Relaxed structures: F-43m GaSb(110) on P-43m Cu3VSe4(110)

3 cells of GaSb(110) on 2 of Cu3VSe4(110), with [1-1-2] along [1-10]; the film is strained by +4.8% and +4.8% in the plane and −2.2% along its normal. The learned potential PET-MAD placed the film on the substrate, for up to three pairs of terminations. DFT then relaxed up to 6 Å on each side of the interface, with the rest of the substrate held and the rest of the film rigid, and the same atoms of each slab alone.

The interface (36 Cu, 33 Ga, 33 Sb, 48 Se and 12 V atoms), relaxed in r2SCAN+rVV10:
162
Lattice="0 7.8438 0 -11.0929 0 0 0 0 60.48" pbc="T T F"
Se -6.983 0.018 7.019
Se -1.436 0.018 7.019
Cu -8.002 2.006 7.481
Cu -2.455 2.006 7.481
Cu -5.551 0.001 8.927
Cu -0.004 0.001 8.927
Se -9.63 5.954 8.877
Se -4.083 5.954 8.877
Se -9.715 1.976 9.003
Se -4.169 1.976 9.003
V -8.333 7.822 8.955
V -2.786 7.822 8.955
Cu -8.299 1.952 10.923
Cu -2.753 1.952 10.923
Cu -8.361 5.874 10.892
Cu -2.814 5.874 10.892
Se -6.966 7.818 10.863
Se -1.419 7.818 10.863
Se -6.965 3.928 10.958
Se -1.419 3.928 10.958
Se -9.678 2.002 12.874
Se -4.131 2.002 12.874
V -8.32 3.922 12.874
Cu -5.546 3.922 12.874
V -2.773 3.922 12.874
Cu 0 3.922 12.874
Se -9.678 5.842 12.874
Se -4.131 5.842 12.874
Cu -8.32 1.961 14.835
Cu -2.773 1.961 14.835
Se -6.962 3.922 14.794
Se -1.415 3.922 14.794
Cu -8.32 5.883 14.835
Cu -2.773 5.883 14.835
Se -6.962 0 14.875
Se -1.415 0 14.875
V -8.32 0 16.796
Cu -5.546 0 16.796
V -2.773 0 16.796
Cu 0 0 16.796
Se -9.678 1.92 16.796
Se -4.131 1.92 16.796
Se -9.678 5.923 16.796
Se -4.131 5.923 16.796
Se -6.962 0 18.716
Se -1.415 0 18.716
Cu -8.32 1.961 18.757
Cu -2.773 1.961 18.757
Se -6.962 3.922 18.797
Se -1.415 3.922 18.797
Cu -8.32 5.883 18.757
Cu -2.773 5.883 18.757
Se -9.678 2.002 20.718
Se -4.131 2.002 20.718
V -8.32 3.922 20.718
Cu -5.546 3.922 20.718
V -2.773 3.922 20.718
Cu 0 3.922 20.718
Se -9.678 5.842 20.718
Se -4.131 5.842 20.718
Se -6.962 3.922 22.638
Se -1.415 3.922 22.638
Se -6.962 0 22.719
Se -1.415 0 22.719
Cu -8.32 1.961 22.678
Cu -2.773 1.961 22.678
Cu -8.32 5.883 22.678
Cu -2.773 5.883 22.678
V -8.32 0 24.64
Cu -5.546 0 24.64
V -2.773 0 24.64
Cu 0 0 24.64
Se -9.678 1.92 24.64
Se -4.131 1.92 24.64
Se -9.678 5.923 24.64
Se -4.131 5.923 24.64
Cu -8.183 5.78 26.524
Se -6.952 7.815 26.549
Se -1.425 0.02 26.563
Cu -8.36 1.898 26.591
Cu -2.77 1.993 26.647
Se -6.881 3.766 26.632
Se -1.457 4.007 26.564
Cu -2.84 5.941 26.6
Cu -11.013 4.112 28.382
Se -4.371 5.777 28.441
Se -9.798 2.06 28.478
V -8.3 3.78 28.503
V -2.718 4.081 28.541
Cu -5.494 3.644 28.612
Se -9.395 5.874 28.58
Se -3.745 2.051 28.841
Se -1.25 4.852 30.255
Cu -7.913 5.619 30.359
Se -7.056 3.445 30.483
Cu -3.285 5.947 30.486
Sb -10.914 1.604 31.86
Ga -4.444 7.226 32.049
Sb -7.136 7.219 32.075
Ga -8.274 1.802 32.296
Ga -0.761 3.965 32.594
Sb -3.265 4.869 33.083
Ga -0.564 0.484 34.149
Sb -3.343 0.5 34.205
Ga -4.523 2.891 34.217
Sb -10.682 5.771 34.192
Ga -7.977 5.848 34.203
Sb -7.185 3.215 34.263
Sb -3.358 4.507 36.249
Sb -10.811 1.831 36.31
Ga -8.09 1.82 36.349
Ga -0.596 4.442 36.296
Sb -7.076 7.115 36.346
Ga -4.346 7.062 36.319
Ga -0.648 0.514 38.425
Sb -3.394 0.552 38.425
Ga -4.346 3.128 38.425
Sb -7.092 3.167 38.425
Ga -8.043 5.743 38.425
Sb -10.789 5.781 38.425
Ga -8.043 1.821 40.538
Sb -10.789 1.859 40.538
Ga -0.648 4.436 40.538
Sb -3.394 4.474 40.538
Sb -7.092 7.089 40.538
Ga -4.346 7.05 40.538
Ga -0.648 0.514 42.651
Sb -3.394 0.552 42.651
Ga -4.346 3.128 42.651
Sb -7.092 3.167 42.651
Ga -8.043 5.743 42.651
Sb -10.789 5.781 42.651
Ga -8.043 1.821 44.764
Sb -10.789 1.859 44.764
Ga -0.648 4.436 44.764
Sb -3.394 4.474 44.764
Sb -7.092 7.089 44.764
Ga -4.346 7.05 44.764
Ga -0.648 0.514 46.877
Sb -3.394 0.552 46.877
Ga -4.346 3.128 46.877
Sb -7.092 3.167 46.877
Ga -8.043 5.743 46.877
Sb -10.789 5.781 46.877
Sb -10.802 1.845 48.997
Ga -8.051 1.816 48.994
Ga -0.655 4.431 48.994
Sb -3.407 4.46 48.997
Ga -4.353 7.046 48.994
Sb -7.104 7.075 48.997
Sb -3.376 0.581 51.097
Sb -7.073 3.196 51.097
Sb -10.771 5.81 51.097
Ga -0.638 0.529 51.167
Ga -4.336 3.144 51.167
Ga -8.034 5.758 51.167
Ga -8.3 1.455 52.661
Ga -0.905 4.07 52.661
Ga -4.603 6.685 52.661
Sb -10.878 1.732 53.396
Sb -3.483 4.347 53.396
Sb -7.181 6.961 53.396

The strained slab of F-43m GaSb(110) alone (33 Ga and 33 Sb atoms), relaxed in r2SCAN+rVV10:
66
Lattice="0 7.8438 0 -11.0929 0 0 0 0 34.56" pbc="T T F"
Sb -10.909 1.691 6.564
Sb -3.514 4.306 6.563
Sb -7.211 6.92 6.564
Ga -8.338 1.404 7.294
Ga -0.943 4.019 7.294
Ga -4.641 6.633 7.294
Sb -3.408 0.536 8.84
Ga -0.675 0.48 8.789
Ga -4.373 3.094 8.789
Sb -7.106 3.15 8.84
Ga -8.071 5.709 8.789
Sb -10.803 5.765 8.84
Sb -10.838 1.783 10.936
Ga -8.088 1.755 10.94
Sb -3.443 4.397 10.936
Ga -0.693 4.37 10.94
Sb -7.141 7.012 10.936
Ga -4.39 6.984 10.94
Ga -0.692 0.447 13.053
Sb -3.438 0.486 13.053
Sb -7.135 3.1 13.053
Ga -4.39 3.062 13.053
Sb -10.833 5.715 13.053
Ga -8.087 5.676 13.053
Sb -10.833 1.793 15.166
Ga -8.087 1.755 15.166
Sb -3.438 4.407 15.166
Ga -0.692 4.369 15.166
Sb -7.135 7.022 15.166
Ga -4.39 6.984 15.166
Ga -0.692 0.447 17.279
Sb -3.438 0.486 17.279
Sb -7.135 3.1 17.279
Ga -4.39 3.062 17.279
Sb -10.833 5.715 17.279
Ga -8.087 5.676 17.279
Sb -10.833 1.793 19.392
Ga -8.087 1.755 19.392
Sb -3.438 4.407 19.392
Ga -0.692 4.369 19.392
Sb -7.135 7.022 19.392
Ga -4.39 6.984 19.392
Ga -0.692 0.447 21.505
Sb -3.438 0.486 21.505
Sb -7.135 3.1 21.505
Ga -4.39 3.062 21.505
Sb -10.833 5.715 21.505
Ga -8.087 5.676 21.505
Ga -8.094 1.75 23.622
Sb -10.846 1.779 23.625
Sb -3.45 4.394 23.625
Ga -0.699 4.365 23.622
Sb -7.148 7.008 23.625
Ga -4.397 6.979 23.622
Sb -3.419 0.515 25.725
Sb -7.117 3.129 25.725
Sb -10.815 5.744 25.725
Ga -0.682 0.463 25.795
Ga -4.38 3.077 25.795
Ga -8.077 5.692 25.795
Ga -8.344 1.389 27.289
Ga -0.949 4.004 27.289
Ga -4.647 6.618 27.289
Sb -10.922 1.665 28.024
Sb -3.527 4.28 28.024
Sb -7.224 6.895 28.024
